Relaxed surfaces of NaAs4O6Cl (P6/mmm)

Miller indices refer to the conventional cell with roughly a = 5.3 Å, c = 8.6 Å. A slab's termination, or an adsorbate's site, needn't be the most stable one. Unless it was free, the lattice is the bulk crystal's, which may come from another functional.

A (11-20) slab (16 As, 4 Cl, 4 Na and 24 O atoms), relaxed in r2SCAN+rVV10 with the first 20 atoms held:
48
Lattice="8.6239 0 0 0 9.108 0 0 0 25.3371" pbc="T T F"
Na 0 0 11.354
Cl 4.312 0 11.354
As 2.511 3.036 11.354
As 6.113 3.036 11.354
O 1.512 4.554 11.354
O 7.112 4.554 11.354
As 2.511 6.072 11.354
As 6.113 6.072 11.354
O 1.512 2.277 12.669
O 7.112 2.277 12.669
O 1.512 6.831 12.669
O 7.112 6.831 12.669
O 1.512 0 13.983
O 7.112 0 13.983
As 2.511 1.518 13.983
As 6.113 1.518 13.983
Na 0 4.554 13.983
Cl 4.312 4.554 13.983
As 2.511 7.59 13.983
As 6.113 7.59 13.983
O 0 1.903 7.899
O 0 7.205 7.899
As 1.66 1.592 8.526
As 6.964 1.592 8.526
As 1.66 7.517 8.526
As 6.964 7.516 8.526
Cl 4.313 4.554 9.204
O 1.393 0 9.311
O 7.231 0 9.311
Na 0 4.554 9.679
O 1.398 2.45 10.042
O 7.226 2.45 10.042
O 1.398 6.658 10.042
O 7.226 6.659 10.042
O 1.398 2.104 15.295
O 7.226 2.104 15.295
O 1.398 7.004 15.295
O 7.226 7.004 15.295
Na 0 0 15.658
O 1.393 4.554 16.026
O 7.231 4.554 16.026
Cl 4.311 0 16.133
As 1.66 2.962 16.811
As 6.964 2.963 16.811
As 1.66 6.146 16.811
As 6.964 6.146 16.811
O 0 2.651 17.438
O 0 6.457 17.438

A (0001) slab (24 As, 6 Cl, 6 Na and 36 O atoms), relaxed in r2SCAN+rVV10 with the first 26 atoms held:
72
Lattice="5.2585 0 0 0 9.108 0 0 0 40.6916" pbc="T T F"
Cl 0 0 16.034
Cl 2.629 4.554 16.034
As 2.629 1.518 17.835
As 0 3.036 17.835
As 0 6.072 17.835
As 2.629 7.59 17.835
O 2.629 0 18.834
O 1.315 2.277 18.834
O 3.944 2.277 18.834
O 0 4.554 18.834
O 1.315 6.831 18.834
O 3.944 6.831 18.834
Na 0 0 20.346
Na 2.629 4.554 20.346
O 2.629 0 21.858
O 1.315 2.277 21.858
O 3.944 2.277 21.858
O 0 4.554 21.858
O 1.315 6.831 21.858
O 3.944 6.831 21.858
As 2.629 1.518 22.857
As 0 3.036 22.857
As 0 6.072 22.857
As 2.629 7.59 22.857
Cl 0 0 24.658
Cl 2.629 4.554 24.658
Cl 0 0 8.358
As 2.629 1.5 9.263
As 0 3.015 9.277
As 0 6.093 9.277
As 2.629 7.608 9.263
O 1.333 2.309 10.241
O 3.925 2.309 10.241
O 0 4.554 10.217
O 1.333 6.799 10.241
O 3.925 6.799 10.241
O 2.629 0 10.259
Na 0 0 11.354
Na 2.629 4.554 12.053
O 2.629 0 13.23
O 1.327 2.307 13.254
O 3.931 2.307 13.254
O 0 4.554 13.278
O 1.327 6.801 13.254
O 3.931 6.801 13.254
As 2.629 1.508 14.216
As 0 3.026 14.239
As 0 6.082 14.239
As 2.629 7.6 14.216
As 2.629 1.528 26.453
As 0 3.046 26.476
As 0 6.062 26.476
As 2.629 7.58 26.453
O 2.629 0 27.414
O 1.302 2.247 27.437
O 3.956 2.247 27.437
O 1.302 6.861 27.437
O 3.956 6.861 27.437
O 0 4.554 27.461
Na 0 0 28.639
Na 2.629 4.554 29.338
O 0 4.554 30.432
O 2.629 0 30.474
O 1.296 2.245 30.45
O 3.963 2.245 30.45
O 1.296 6.863 30.45
O 3.963 6.863 30.45
As 2.629 1.539 31.414
As 0 3.054 31.428
As 0 6.054 31.428
As 2.629 7.569 31.414
Cl 2.629 4.554 32.333
